Relaxed surfaces of YGaTe (P-3m1)

Miller indices refer to the conventional cell with roughly a = 4.2 Å, c = 10.9 Å. A slab's termination, or an adsorbate's site, needn't be the most stable one. Unless it was free, the lattice is the bulk crystal's, which may come from another functional.

A (0001) slab (2 Ga, 2 Te and 2 Y atoms), relaxed in r2SCAN:
6
Lattice="4.2592 0 0 -2.1296 3.6886 0 0 0 23.1457" pbc="T T F"
Te 2.13 1.23 7.643
Y 0 0 9.3
Ga 0 2.459 11.467
Ga 2.13 1.23 11.679
Y 0 0 13.846
Te 0 2.459 15.503
